Relaxed point defects in Cu3PS4 (Pmn21)

Each is one defect in a periodic cell, named by the atoms that it adds and removes. Nearby atoms may have rearranged, and its site needn't be the most stable one. Unless it was free, the lattice is the bulk crystal's, which may come from another functional.

One S vacancy (Cu24P8S31, charge -2), loosely relaxed in r2SCAN:
63
Lattice="7.2216 6.2901 -6.0388 7.2216 -6.2901 -6.0388 -7.2216 6.2901 -6.0388" pbc="T T T"
P 7.19 5.072 -15.082
S 5.374 4.213 -14.452
S 9.054 4.263 -14.449
S 3.589 7.528 -14.185
Cu 7.182 0.909 -12.183
Cu 9.08 4.246 -12.198
Cu 1.85 4.253 -12.152
Cu 5.36 4.253 -12.197
Cu 1.837 10.537 -12.169
P 3.605 1.092 -12.142
P 10.817 1.107 -12.114
P 3.588 7.425 -12.111
S 1.895 2.08 -11.418
S 5.297 2.091 -11.424
S 9.11 2.067 -11.407
S 3.618 5.49 -11.357
S 1.875 8.377 -11.411
S -0.008 5.113 -11.188
S 7.231 5.136 -11.192
S 0.027 11.462 -11.158
Cu 1.789 1.479 -9.312
Cu 10.919 -0.764 -9.174
Cu 3.47 -0.652 -9.164
Cu -1.761 2.045 -9.173
Cu 5.53 1.982 -9.182
Cu 8.904 1.98 -9.151
Cu 4.154 5.631 -9.223
P 7.276 5.224 -9.108
Cu -3.551 5.276 -9.069
Cu -1.837 8.329 -9.119
Cu 1.678 8.392 -9.142
P 0.183 5.086 -9.044
P 7.142 -1.351 -8.932
S 5.052 -2.026 -8.399
S -0.073 0.779 -8.365
S -1.668 4.192 -8.414
S 5.612 4.178 -8.392
S 8.949 4.209 -8.408
S -0.052 7.133 -8.403
S 9.35 -2.076 -8.344
S 7.194 0.737 -8.34
S -3.64 7.35 -8.156
S 3.611 1.363 -8.134
S 3.472 7.386 -8.146
Cu 5.34 -2.019 -6.159
Cu -1.759 4.245 -6.169
Cu 7.201 -5.353 -6.131
Cu -0.076 0.91 -6.116
Cu 7.191 0.88 -6.092
P 3.579 1.122 -6.052
Cu 5.505 4.196 -6.143
S 5.301 -4.196 -5.396
S -1.929 2.104 -5.356
S 1.832 2.053 -5.374
Cu 1.903 4.232 -5.418
S -3.588 5.461 -5.369
S 3.711 5.458 -5.385
S 3.594 -0.795 -5.313
S 5.284 2.079 -5.345
S -0.049 5.201 -5.059
Cu -1.935 2.093 -3.07
Cu 1.795 2.122 -3.077
S -0.029 0.905 -2.37

One Cu vacancy (Cu23P8S32, charge -1), relaxed in r2SCAN:
63
Lattice="7.2216 6.2901 -6.0388 7.2216 -6.2901 -6.0388 -7.2216 6.2901 -6.0388" pbc="T T T"
P 7.221 5.189 -15.175
S 5.522 4.209 -14.424
S 8.922 4.21 -14.422
S 3.605 7.416 -14.182
Cu 1.834 4.217 -12.162
Cu 5.382 4.246 -12.156
Cu 9.062 4.248 -12.155
Cu 1.789 10.564 -12.154
Cu 7.22 0.933 -12.139
P 3.613 1.133 -12.088
P 10.831 1.136 -12.085
P 3.603 7.395 -12.104
S 1.94 2.068 -11.418
S 5.358 2.075 -11.41
S 9.083 2.075 -11.412
S 3.597 5.459 -11.375
S 1.903 8.395 -11.403
S -0.001 5.15 -11.172
S 7.222 5.156 -11.172
S 0 11.55 -11.163
Cu -1.784 2.017 -9.164
Cu 1.781 2.021 -9.165
P 7.222 -1.116 -9.087
Cu 10.835 -0.95 -9.111
Cu 3.608 -0.949 -9.109
Cu 5.451 2.048 -9.137
Cu 8.992 2.051 -9.14
P -0.001 5.167 -9.09
P 7.221 5.235 -9.086
Cu 3.61 5.345 -9.094
Cu -1.775 8.337 -9.135
Cu 1.775 8.34 -9.135
S 5.516 -2.094 -8.393
S 8.929 -2.095 -8.391
S 0.001 0.829 -8.362
S 7.223 0.819 -8.354
S -1.703 4.184 -8.387
S 1.703 4.185 -8.385
S 5.523 4.21 -8.391
S 8.92 4.21 -8.391
S 0.001 7.104 -8.372
S 3.614 1.128 -8.142
S -3.603 7.428 -8.141
S 3.6 7.427 -8.139
Cu 5.387 -2.072 -6.126
Cu 0 0.934 -6.099
Cu 7.223 0.946 -6.079
P 3.616 1.105 -6.064
Cu -1.843 4.244 -6.117
Cu 1.844 4.248 -6.115
Cu 5.434 4.27 -6.115
S 5.285 -4.221 -5.38
S -1.907 2.079 -5.363
S 1.905 2.079 -5.365
S 5.321 2.102 -5.364
S 3.626 -0.831 -5.335
S -3.607 5.467 -5.345
S 3.61 5.469 -5.346
S -0.001 5.149 -5.128
Cu 3.613 -0.944 -3.054
Cu -1.751 2.013 -3.091
Cu 1.745 2.013 -3.093
S -0.002 0.806 -2.259

One P vacancy (Cu24P7S32, charge -5), loosely relaxed in r2SCAN:
63
Lattice="7.2216 6.2901 -6.0388 7.2216 -6.2901 -6.0388 -7.2216 6.2901 -6.0388" pbc="T T T"
P 7.221 5.228 -15.069
S 5.49 4.258 -14.394
S 8.953 4.258 -14.393
S 3.595 7.377 -14.161
Cu 7.219 1.047 -12.262
Cu 1.694 4.293 -12.264
Cu 0.001 0.983 -12.061
P 3.58 1.102 -12.105
P 10.862 1.104 -12.104
Cu 5.356 4.249 -12.129
Cu 9.088 4.25 -12.129
P 3.597 7.369 -12.085
Cu 1.83 10.516 -12.132
S 1.907 2.135 -11.407
S 5.286 2.079 -11.369
S 9.157 2.079 -11.369
S 3.569 5.444 -11.362
S 1.904 8.354 -11.378
S 0.001 5.084 -11.141
S 7.223 5.146 -11.141
S 0 11.462 -11.135
P 7.22 -1.09 -9.188
Cu 3.61 -0.944 -9.116
Cu 10.834 -0.943 -9.114
Cu -1.819 2.127 -9.116
Cu 1.816 2.123 -9.114
Cu 5.415 2.063 -9.108
Cu 9.026 2.067 -9.108
Cu -3.551 5.286 -9.066
Cu 3.55 5.287 -9.068
Cu -1.688 8.38 -9.082
Cu 1.686 8.38 -9.079
P 7.22 5.162 -9.043
S 5.513 -2.096 -8.461
S 8.93 -2.095 -8.46
S 7.222 0.848 -8.393
S -0.003 0.905 -8.397
S -1.79 4.187 -8.368
S 1.791 4.185 -8.371
S 5.493 4.233 -8.375
S 8.948 4.235 -8.375
S -0.001 7.164 -8.398
S 3.625 1.085 -8.123
S -3.593 7.415 -8.135
S 3.592 7.413 -8.134
Cu 5.528 -1.997 -6.225
Cu -1.87 4.173 -6.191
Cu 1.87 4.19 -6.193
Cu 7.226 0.729 -6.121
Cu 0.001 0.938 -6.116
Cu 5.391 4.224 -6.093
P 3.621 1.077 -6.047
S 5.316 -4.153 -5.368
S 3.652 -0.847 -5.321
S -1.901 2.046 -5.333
S 1.902 2.052 -5.337
S 5.314 2.063 -5.34
S -3.601 5.452 -5.327
S 3.605 5.456 -5.325
S -0.002 5.192 -5.204
Cu -1.787 1.992 -3.077
Cu 1.788 1.997 -3.082
S 0.002 0.82 -2.279

One P vacancy (Cu24P7S32, charge -4, atomic moments summing to 0.8 μB), loosely relaxed in r2SCAN:
63
Lattice="7.2216 6.2901 -6.0388 7.2216 -6.2901 -6.0388 -7.2216 6.2901 -6.0388" pbc="T T T"
P 7.22 5.217 -15.077
S 5.501 4.241 -14.404
S 8.942 4.246 -14.402
S 3.601 7.385 -14.165
Cu 1.688 4.301 -12.255
Cu 7.221 1.055 -12.249
Cu 0 0.98 -12.075
P 3.585 1.108 -12.108
P 10.858 1.108 -12.107
Cu 5.355 4.246 -12.134
Cu 9.087 4.246 -12.133
P 3.6 7.377 -12.082
Cu 1.826 10.516 -12.132
S 1.909 2.132 -11.413
S 5.291 2.079 -11.371
S 9.153 2.078 -11.371
S 3.572 5.447 -11.365
S 1.902 8.352 -11.384
S -0.001 5.075 -11.108
S 7.222 5.146 -11.15
S -0.001 11.465 -11.136
P 7.222 -1.094 -9.163
Cu 3.609 -0.944 -9.109
Cu 10.834 -0.945 -9.108
Cu -1.817 2.119 -9.11
Cu 1.813 2.116 -9.112
Cu 5.422 2.059 -9.109
Cu 9.021 2.062 -9.109
P 7.221 5.174 -9.058
Cu -3.548 5.279 -9.062
Cu 3.547 5.279 -9.061
Cu -1.662 8.351 -9.092
Cu 1.665 8.359 -9.087
S 5.513 -2.101 -8.459
S 8.93 -2.102 -8.456
S 7.222 0.844 -8.383
S -0.002 0.886 -8.391
S -1.779 4.182 -8.358
S 1.779 4.179 -8.359
S 5.496 4.234 -8.378
S 8.947 4.234 -8.376
S 0.003 7.117 -8.382
S 3.618 1.095 -8.126
S -3.578 7.422 -8.143
S 3.578 7.423 -8.142
Cu 5.534 -1.99 -6.219
Cu -1.849 4.231 -6.178
Cu 1.845 4.235 -6.179
Cu 7.227 0.707 -6.115
Cu -0.001 0.939 -6.11
Cu 5.394 4.225 -6.095
P 3.62 1.086 -6.043
S 5.314 -4.158 -5.373
S -1.903 2.069 -5.351
S 1.902 2.069 -5.353
S 3.649 -0.844 -5.326
S 5.318 2.062 -5.346
S -3.611 5.459 -5.327
S 3.611 5.459 -5.328
S -0.001 5.212 -5.181
Cu -1.799 1.993 -3.094
Cu 1.797 1.993 -3.095
S -0.001 0.825 -2.291

One interstitial S atom (Cu24P8S33, charge -2), loosely relaxed in r2SCAN:
65
Lattice="7.2216 6.2901 -6.0388 7.2216 -6.2901 -6.0388 -7.2216 6.2901 -6.0388" pbc="T T T"
P 7.219 5.205 -15.099
S 8.924 4.196 -14.404
S 5.498 4.281 -14.362
S 3.606 7.525 -14.279
Cu 7.397 0.788 -12.237
P 3.615 1.073 -12.192
P 3.609 7.444 -12.186
Cu 1.858 10.561 -12.163
P 10.834 1.103 -12.109
Cu 9.002 4.233 -12.138
Cu 1.853 4.145 -12.042
Cu 5.367 4.143 -12.032
S 1.74 1.873 -11.699
S 5.485 1.875 -11.69
S 1.899 8.41 -11.459
S 9.113 2.058 -11.417
S 3.607 5.542 -11.384
S 0.009 5.155 -11.135
S 7.208 5.159 -11.13
S -0.002 11.387 -11.137
S 3.61 3.279 -9.859
Cu 1.748 2.058 -9.312
Cu 5.48 2.099 -9.268
Cu 1.829 8.358 -9.196
P 7.226 -1.086 -9.064
Cu 3.61 -0.958 -9.092
Cu 10.834 -0.878 -9.096
Cu -1.722 2.073 -9.138
Cu 8.94 2.08 -9.148
Cu -1.802 8.431 -9.13
P -0.11 5.235 -9.027
P 7.328 5.233 -9.023
Cu 3.575 5.345 -9.044
S 5.522 -2.094 -8.368
S 0.065 0.872 -8.371
S 7.157 0.873 -8.377
S -1.828 4.244 -8.388
S 9.047 4.245 -8.386
S -0.012 7.206 -8.443
S 8.948 -2.011 -8.325
S 1.435 4.258 -8.241
S 5.778 4.271 -8.232
S -3.611 7.435 -8.232
S 3.607 7.368 -8.169
S 3.617 1.021 -8
Cu 7.044 -5.504 -6.199
Cu 5.434 -2.061 -6.102
Cu 0.008 0.934 -6.083
Cu 7.213 0.929 -6.089
Cu -1.862 4.273 -6.127
P 3.609 0.99 -6.015
Cu 1.849 4.221 -6.036
Cu 5.372 4.209 -6.022
S 5.332 -4.234 -5.372
S -1.903 2.123 -5.419
S 3.609 -0.942 -5.283
S 1.907 2.049 -5.335
S 5.314 2.043 -5.332
S -3.613 5.443 -5.332
S 3.612 5.456 -5.331
S 0.001 5.095 -5.1
Cu -1.836 2.065 -3.157
Cu 3.609 -0.916 -3.07
Cu 1.8 2.139 -3.094
S 0.009 0.917 -2.407

One interstitial S atom (Cu24P8S33, charge -1, atomic moments summing to 0.8 μB), loosely relaxed in r2SCAN:
65
Lattice="7.2216 6.2901 -6.0388 7.2216 -6.2901 -6.0388 -7.2216 6.2901 -6.0388" pbc="T T T"
P 7.223 5.195 -15.107
S 8.923 4.194 -14.407
S 5.504 4.27 -14.384
S 3.606 7.504 -14.275
Cu 7.387 0.792 -12.226
P 3.608 7.463 -12.194
Cu 1.867 10.567 -12.162
P 3.611 1.093 -12.149
P 10.832 1.088 -12.117
Cu 1.83 4.186 -12.073
Cu 5.384 4.177 -12.069
Cu 9.027 4.223 -12.145
S 1.723 1.923 -11.645
S 5.5 1.917 -11.641
S 1.9 8.414 -11.458
S 9.119 2.051 -11.418
S 3.609 5.561 -11.427
S -0.014 5.159 -11.149
S 7.226 5.158 -11.148
S 0.007 11.389 -11.138
S 3.612 3.258 -9.873
Cu 1.742 2.106 -9.29
Cu 5.479 2.113 -9.278
Cu 8.951 2.073 -9.15
Cu 1.828 8.354 -9.196
P 7.217 -1.095 -9.07
Cu 3.609 -0.947 -9.068
Cu 10.832 -0.896 -9.109
Cu -1.735 2.066 -9.145
P -0.116 5.218 -9.053
P 7.335 5.218 -9.053
Cu 3.598 5.355 -9.091
Cu -1.795 8.407 -9.112
S 5.517 -2.097 -8.37
S 0.049 0.864 -8.372
S 7.172 0.864 -8.374
S -1.82 4.236 -8.385
S 9.041 4.238 -8.384
S 0.001 7.176 -8.429
S 8.938 -2.019 -8.346
S 1.457 4.247 -8.259
S 5.77 4.243 -8.254
S -3.612 7.439 -8.185
S 3.609 7.367 -8.174
S 3.61 1.044 -7.991
Cu 7.057 -5.497 -6.188
Cu 5.408 -2.072 -6.108
Cu 0.007 0.94 -6.087
Cu 7.214 0.939 -6.089
Cu -1.871 4.276 -6.124
P 3.61 1 -5.984
Cu 1.839 4.208 -6.042
Cu 5.383 4.201 -6.038
S 5.323 -4.241 -5.376
S -1.904 2.123 -5.42
S 3.609 -0.931 -5.266
S 1.907 2.042 -5.323
S 5.314 2.039 -5.321
S 3.611 5.442 -5.341
S -3.613 5.464 -5.31
S -0.009 5.097 -5.101
Cu -1.832 2.062 -3.158
Cu 1.793 2.119 -3.075
Cu 3.61 -0.913 -3.046
S -0.002 0.887 -2.391

One interstitial P atom (Cu24P9S32, charge +3), relaxed in r2SCAN:
65
Lattice="7.2216 6.2901 -6.0388 7.2216 -6.2901 -6.0388 -7.2216 6.2901 -6.0388" pbc="T T T"
Cu 3.773 5.433 -15.206
P 7.221 5.163 -15.105
S 5.521 4.174 -14.424
S 8.923 4.176 -14.422
S 3.619 7.419 -14.141
Cu 5.363 4.238 -12.166
Cu 9.079 4.241 -12.164
Cu 1.766 4.253 -12.169
Cu 1.815 10.491 -12.179
Cu 7.224 0.97 -12.122
P 3.662 1.075 -12.11
P 10.781 1.077 -12.111
P 3.599 7.371 -12.063
Cu 0.002 0.95 -11.999
S 5.33 2.076 -11.398
S 9.114 2.077 -11.399
S 3.592 5.415 -11.353
S 1.91 8.361 -11.376
S 1.979 2.077 -11.283
S 7.22 5.095 -11.208
S -0.001 11.424 -11.162
S -0.003 5.259 -11.09
Cu 3.447 -0.852 -9.168
P 7.22 -0.936 -9.153
P 7.221 5.011 -9.153
Cu 5.391 2.03 -9.143
Cu 9.05 2.028 -9.144
Cu 3.591 5.364 -9.077
Cu -1.808 8.29 -9.116
Cu 1.808 8.294 -9.119
Cu -1.756 2.05 -9.038
Cu 1.753 2.049 -9.033
P -0.001 5.2 -8.993
S 5.438 -1.921 -8.459
S 9.007 -1.923 -8.451
S 7.22 0.926 -8.358
S 5.493 4.165 -8.397
S 8.949 4.163 -8.397
S -0.002 0.803 -8.314
S -1.715 4.217 -8.34
S 1.715 4.218 -8.34
S 0.001 7.141 -8.336
S 3.602 1.132 -8.099
S -3.665 7.444 -8.134
S 3.665 7.447 -8.135
P 7.227 -3.349 -7.086
Cu 5.453 -2.036 -6.145
Cu 7.22 0.996 -6.08
Cu -1.826 4.191 -6.073
Cu 1.827 4.194 -6.071
Cu 5.404 4.2 -6.139
Cu -0.002 0.928 -6.033
P 3.619 1.085 -6.022
S -3.625 5.424 -5.37
S 3.625 5.426 -5.369
S 3.632 -0.873 -5.317
S -1.902 2.044 -5.3
S 1.897 2.046 -5.298
S 5.31 2.071 -5.334
S 5.241 -4.209 -5.247
S -0.001 5.181 -5.151
Cu 3.63 -0.927 -3.043
Cu -1.609 2.147 -2.979
Cu 1.607 2.149 -2.977
S -0.001 0.673 -2.305

One interstitial P atom (Cu24P9S32, charge +1), loosely relaxed in r2SCAN:
65
Lattice="7.2216 6.2901 -6.0388 7.2216 -6.2901 -6.0388 -7.2216 6.2901 -6.0388" pbc="T T T"
P 7.21 5.16 -15.156
S 8.887 4.149 -14.448
S 5.508 4.223 -14.417
S 3.597 7.46 -14.272
Cu 7.183 0.926 -12.156
Cu 9.064 4.228 -12.2
P 3.623 7.472 -12.21
Cu 1.852 10.547 -12.17
P 3.596 1.081 -12.113
P 10.822 1.102 -12.116
Cu 1.836 4.208 -12.074
Cu 5.381 4.244 -12.142
S 1.837 2.001 -11.45
S 3.628 5.553 -11.454
S 1.905 8.386 -11.464
S 5.292 2.081 -11.402
S 9.104 2.066 -11.45
S 7.264 5.148 -11.187
S -0.03 5.174 -11.213
S 0.003 11.419 -11.186
Cu 4.311 5.747 -9.298
Cu 1.796 1.882 -9.152
Cu 8.969 2.039 -9.196
Cu -1.78 2.057 -9.195
P -0.195 5.213 -9.16
Cu 1.691 8.284 -9.217
Cu -1.808 8.382 -9.167
Cu 3.618 -1.143 -9.139
P 7.219 -1.106 -9.088
Cu 10.832 -0.949 -9.093
Cu 5.341 2.031 -9.129
P 3.202 3.73 -9.11
P 7.402 5.196 -9.113
S 5.546 -2.165 -8.415
S -0.035 0.811 -8.375
S 7.194 0.838 -8.384
S -1.834 4.212 -8.41
S 9.048 4.199 -8.401
S -0.061 7.121 -8.382
S 8.929 -2.049 -8.347
S 5.709 4.205 -8.347
S 3.547 7.493 -8.167
S 3.621 0.878 -8.132
S 1.511 4.064 -8.109
S -3.613 7.447 -8.147
Cu 5.397 -2.072 -6.17
Cu 7.167 -5.401 -6.142
Cu -0.002 0.927 -6.108
Cu 7.216 0.945 -6.121
P 3.616 1.032 -6.058
Cu 5.383 4.23 -6.117
Cu -1.81 4.289 -6.145
Cu 1.912 4.196 -5.902
S 5.316 -4.22 -5.405
S 1.908 2.011 -5.353
S -1.888 2.122 -5.43
S 5.305 2.063 -5.39
S -3.597 5.439 -5.354
S 3.624 -0.886 -5.328
S 3.656 5.468 -5.332
S 0.016 5.166 -5.121
Cu -1.773 1.937 -3.172
Cu 3.595 -0.89 -3.074
Cu 1.804 2.096 -3.099
S 0.048 0.84 -2.354

One interstitial P atom (Cu24P9S32, charge +2, atomic moments summing to 0.7 μB), loosely relaxed in r2SCAN:
65
Lattice="7.2216 6.2901 -6.0388 7.2216 -6.2901 -6.0388 -7.2216 6.2901 -6.0388" pbc="T T T"
P 7.22 5.146 -15.143
S 5.506 4.212 -14.436
S 8.912 4.169 -14.441
S 3.608 7.472 -14.271
Cu 5.445 4.195 -12.175
Cu 9.079 4.241 -12.189
P 3.647 7.538 -12.217
Cu 1.864 10.541 -12.161
Cu 7.207 0.925 -12.125
P 3.624 1.042 -12.121
P 10.813 1.098 -12.11
Cu 1.939 4.185 -11.822
S 1.791 1.901 -11.47
S 3.743 5.6 -11.515
S 1.913 8.384 -11.454
S 5.292 2.07 -11.386
S 9.113 2.081 -11.443
S 7.267 5.141 -11.18
S -0.036 5.173 -11.167
S 0.013 11.4 -11.172
P 2.888 3.824 -9.58
Cu 4.261 5.679 -9.296
Cu 1.782 1.837 -9.166
Cu 8.969 2.042 -9.188
Cu -1.772 2.054 -9.195
Cu 1.725 8.315 -9.199
Cu -1.8 8.372 -9.169
Cu 3.622 -1.058 -9.113
P 7.245 -1.121 -9.055
Cu 10.811 -0.949 -9.085
Cu 5.386 2.046 -9.115
P 7.359 5.172 -9.104
P -0.238 5.266 -9.13
S 5.537 -2.148 -8.419
S -0.04 0.795 -8.361
S 7.212 0.825 -8.374
S -1.835 4.214 -8.403
S 9.019 4.191 -8.39
S -0.043 7.149 -8.359
S 8.944 -2.07 -8.276
S 5.697 4.188 -8.341
S 1.41 4.062 -8.205
S 3.548 7.452 -8.164
S 3.641 0.983 -8.115
S -3.602 7.429 -8.145
Cu 7.089 -5.459 -6.164
Cu 5.397 -2.07 -6.172
Cu 0.016 0.924 -6.093
Cu 7.23 0.934 -6.119
Cu 5.386 4.235 -6.105
Cu -1.774 4.293 -6.135
P 3.626 1.054 -6.04
Cu 1.916 4.201 -5.999
S 5.307 -4.218 -5.406
S -1.861 2.146 -5.424
S 5.329 2.064 -5.385
S 3.636 -0.875 -5.336
S 1.912 2.035 -5.346
S -3.577 5.42 -5.341
S 3.644 5.458 -5.334
S 0.05 5.158 -5.099
Cu -1.798 1.954 -3.162
Cu 3.575 -0.905 -3.089
Cu 1.805 2.093 -3.071
S 0.027 0.829 -2.368

S in place of one Cu atom (Cu23P8S33, charge +1), loosely relaxed in r2SCAN:
64
Lattice="7.2216 6.2901 -6.0388 7.2216 -6.2901 -6.0388 -7.2216 6.2901 -6.0388" pbc="T T T"
P 7.218 5.091 -15.103
S 5.489 4.162 -14.396
S 8.949 4.162 -14.396
S 3.582 7.418 -14.171
Cu 5.389 4.21 -12.152
Cu 9.048 4.21 -12.151
Cu 7.225 0.856 -12.124
P 3.689 1.106 -12.056
P 10.761 1.107 -12.054
Cu 1.873 4.255 -12.126
P 3.594 7.386 -12.096
Cu 1.799 10.525 -12.12
S 5.413 2.057 -11.38
S 9.035 2.058 -11.382
S 3.639 5.459 -11.356
S 1.9 8.368 -11.388
S 2.116 2.172 -11.292
S 0 5.12 -11.162
S 7.218 5.136 -11.213
S -0.005 11.416 -11.073
P 7.218 5.064 -9.161
P 7.219 -1.091 -9.065
Cu 3.595 -0.946 -9.094
Cu 10.848 -0.941 -9.096
Cu -1.774 1.957 -9.106
Cu 1.766 1.953 -9.106
Cu 5.473 2.047 -9.109
Cu 8.966 2.047 -9.111
P -0.003 5.158 -9.083
Cu 3.586 5.333 -9.087
Cu -1.8 8.294 -9.128
Cu 1.796 8.295 -9.129
S -1.705 4.175 -8.384
S 1.698 4.171 -8.381
S 5.51 4.221 -8.356
S 8.927 4.223 -8.355
S -0.001 7.091 -8.363
S 5.504 -2.044 -8.34
S 8.939 -2.038 -8.341
S -0.004 0.779 -8.334
S 7.22 0.836 -8.311
S 3.634 1.125 -8.133
S -3.618 7.399 -8.107
S 3.61 7.394 -8.106
S 7.25 -5.022 -6.858
Cu 5.346 -2.042 -6.085
Cu 0.001 0.955 -6.089
P 3.622 1.094 -6.056
Cu 5.412 4.232 -6.082
Cu -1.855 4.27 -6.132
Cu 1.852 4.27 -6.128
Cu 7.221 0.925 -6.038
S -1.916 2.101 -5.404
S 1.912 2.099 -5.397
S 5.121 -4.129 -5.26
S 3.578 -0.834 -5.319
S 5.317 2.076 -5.348
S -3.621 5.455 -5.321
S 3.618 5.455 -5.32
S -0.002 5.097 -5.098
Cu -1.947 2.175 -3.159
Cu 3.627 -0.951 -3.05
Cu 1.916 2.171 -3.146
S -0.017 0.959 -2.737

Cu in place of one S atom (Cu25P8S31, charge +1), relaxed in r2SCAN:
64
Lattice="7.2216 6.2901 -6.0388 7.2216 -6.2901 -6.0388 -7.2216 6.2901 -6.0388" pbc="T T T"
P 7.217 5.274 -15.093
S 5.532 4.196 -14.429
S 8.906 4.203 -14.428
S 3.648 7.346 -14.204
Cu 1.843 4.245 -12.163
Cu 5.394 4.214 -12.184
Cu 9.048 4.214 -12.183
Cu 1.809 10.496 -12.17
Cu 7.221 0.944 -12.139
P 3.607 1.079 -12.115
P 10.832 1.08 -12.117
P 3.604 7.358 -12.105
S 1.879 2.067 -11.428
S 5.305 2.063 -11.412
S 9.135 2.062 -11.411
S 3.631 5.434 -11.375
S 1.914 8.347 -11.413
S -0.002 5.149 -11.172
S 7.222 5.118 -11.169
S -0.003 11.406 -11.148
Cu 5.401 1.991 -9.151
Cu 9.042 1.991 -9.151
Cu -2.05 2.274 -9.219
Cu 2.024 2.259 -9.219
P 7.219 -1.11 -9.079
Cu 3.588 -1.005 -9.111
Cu 10.85 -1.016 -9.114
P 7.219 5.137 -9.079
P -0.001 5.227 -9.103
Cu 3.605 5.336 -9.088
Cu -1.788 8.341 -9.145
Cu 1.788 8.35 -9.147
S 5.514 -2.1 -8.391
S 8.922 -2.101 -8.386
S 7.221 0.83 -8.365
S 5.503 4.162 -8.393
S 8.936 4.162 -8.393
S 0.001 7.157 -8.375
Cu -0.019 1.058 -8.28
S -1.686 4.249 -8.328
S 1.683 4.241 -8.33
S 3.569 1.066 -8.166
S -3.618 7.419 -8.156
S 3.614 7.418 -8.158
Cu 7.219 -5.419 -6.076
Cu 5.376 -2.045 -6.13
Cu 7.222 0.925 -6.101
P 3.613 1.068 -6.067
Cu 5.407 4.201 -6.132
Cu -1.845 4.29 -6.074
Cu 1.841 4.292 -6.077
Cu 0 1.032 -5.683
S 5.337 -4.221 -5.387
S -1.922 2.115 -5.389
S 1.921 2.117 -5.388
S 5.305 2.053 -5.373
S 3.59 -0.856 -5.336
S -3.646 5.441 -5.346
S 3.643 5.442 -5.348
S -0.002 5.171 -5.114
Cu -1.749 2.026 -3.119
Cu 1.747 2.027 -3.119
Cu 3.611 -0.952 -3.05
S -0.001 0.79 -2.318

Cu in place of one S atom (Cu25P8S31, charge -1), relaxed in r2SCAN:
64
Lattice="7.2216 6.2901 -6.0388 7.2216 -6.2901 -6.0388 -7.2216 6.2901 -6.0388" pbc="T T T"
P 7.222 5.179 -15.101
S 5.51 4.204 -14.402
S 8.935 4.203 -14.401
S 3.663 7.432 -14.201
Cu 1.998 4.24 -12.329
Cu 1.846 10.534 -12.152
Cu 7.219 0.932 -12.15
P 3.64 1.096 -12.074
P 10.805 1.094 -12.073
Cu 5.319 4.22 -12.122
Cu 9.124 4.218 -12.121
P 3.621 7.383 -12.123
S 5.389 2.043 -11.411
S 9.052 2.04 -11.415
S 1.648 2.257 -11.385
S 3.544 5.445 -11.354
S 1.9 8.355 -11.392
S 7.222 5.094 -11.166
S 0 11.417 -11.149
Cu 0.007 3.829 -10.84
Cu 5.412 2.002 -9.15
Cu 9.033 2.004 -9.154
P 7.222 -1.118 -9.111
Cu 3.592 -0.928 -9.113
Cu 10.853 -0.927 -9.112
Cu -1.678 2.171 -9.133
Cu 1.679 2.17 -9.133
P 7.221 5.143 -9.084
P 0.001 5.197 -9.108
Cu -3.587 5.331 -9.075
Cu 3.587 5.331 -9.074
Cu -1.769 8.338 -9.127
Cu 1.77 8.339 -9.127
S 5.505 -2.111 -8.473
S 8.94 -2.112 -8.472
S 7.224 0.821 -8.386
S 5.51 4.173 -8.385
S 8.933 4.173 -8.384
S 0.001 7.155 -8.359
S 0.001 0.815 -8.33
S -1.714 4.263 -8.253
S 1.715 4.261 -8.253
S 3.558 1.142 -8.162
S -3.576 7.404 -8.137
S 3.574 7.403 -8.138
Cu 5.227 -2.048 -6.29
Cu 7.222 1.24 -6.207
Cu 7.228 -5.451 -6.124
Cu 0 0.871 -6.077
P 3.601 1.093 -6.084
Cu 5.375 4.242 -6.114
Cu -1.823 4.192 -6.031
Cu 1.823 4.192 -6.03
S 5.323 2.064 -5.353
S 5.595 -4.024 -5.346
S 3.678 -0.845 -5.316
S -1.894 2.018 -5.337
S 1.895 2.017 -5.339
S -3.593 5.413 -5.331
S 3.592 5.408 -5.331
S 0 5.157 -5.139
Cu -1.799 1.973 -3.068
Cu 1.796 1.974 -3.07
S -0.001 0.788 -2.325

Cu in place of one S atom (Cu25P8S31, charge -3), loosely relaxed in r2SCAN:
64
Lattice="7.2216 6.2901 -6.0388 7.2216 -6.2901 -6.0388 -7.2216 6.2901 -6.0388" pbc="T T T"
P 7.086 5.282 -15.136
S 8.831 4.187 -14.469
S 5.411 4.1 -14.444
S 3.641 7.381 -14.18
Cu 7.272 0.902 -12.291
Cu 5.386 4.179 -12.19
Cu 8.95 4.167 -12.228
Cu 1.945 10.553 -12.177
P 3.646 1.059 -12.092
P 10.85 1.095 -12.063
Cu 1.731 4.177 -12.072
P 3.623 7.379 -12.107
Cu 0.03 7.279 -12.023
S 1.921 2.018 -11.355
S 5.388 2.011 -11.422
S 9.114 2.04 -11.38
S 3.587 5.418 -11.39
S 1.942 8.387 -11.419
S 11.063 -0.794 -11.272
S -0.08 5.191 -11.223
S 7.19 5.191 -11.198
S 0.043 11.285 -11.231
P 7.068 -1.013 -9.165
Cu 1.971 1.771 -9.198
Cu 5.54 1.995 -9.165
Cu 4.048 5.632 -9.242
Cu -1.939 8.288 -9.166
Cu 1.713 8.359 -9.189
Cu 3.531 -1.01 -9.081
Cu 8.997 1.998 -9.125
Cu -1.831 2.154 -9.098
P -0.071 5.186 -9.105
P 7.202 5.181 -9.1
Cu 10.73 -1.056 -9.012
S -2 4.403 -8.573
S -0.102 7.217 -8.526
S 5.498 4.157 -8.427
S 8.892 4.199 -8.405
S 5.42 -2.096 -8.268
S 8.785 -2.025 -8.298
S 7.239 0.87 -8.205
S 3.731 1.069 -8.134
S 0.131 1.737 -8.08
S 3.492 7.414 -8.119
S -3.736 7.465 -8.108
Cu 0.749 3.783 -7.663
Cu -1.769 4.172 -6.32
Cu 5.447 4.141 -6.192
P 3.622 1.028 -6.051
Cu 7.205 -5.469 -6.034
Cu 5.326 -2.109 -6.041
Cu 0.031 0.985 -5.996
S 0.266 5.001 -5.879
Cu 2.225 4.13 -5.597
S 3.524 -0.901 -5.38
S 5.298 2.039 -5.356
S 5.338 -4.244 -5.309
S -1.951 2.118 -5.326
S -3.492 5.418 -5.329
S 1.996 1.994 -5.206
Cu 3.381 -0.814 -3.139
Cu -1.898 2.066 -3.065
Cu 1.623 2.138 -2.959
S -0.093 0.813 -2.288
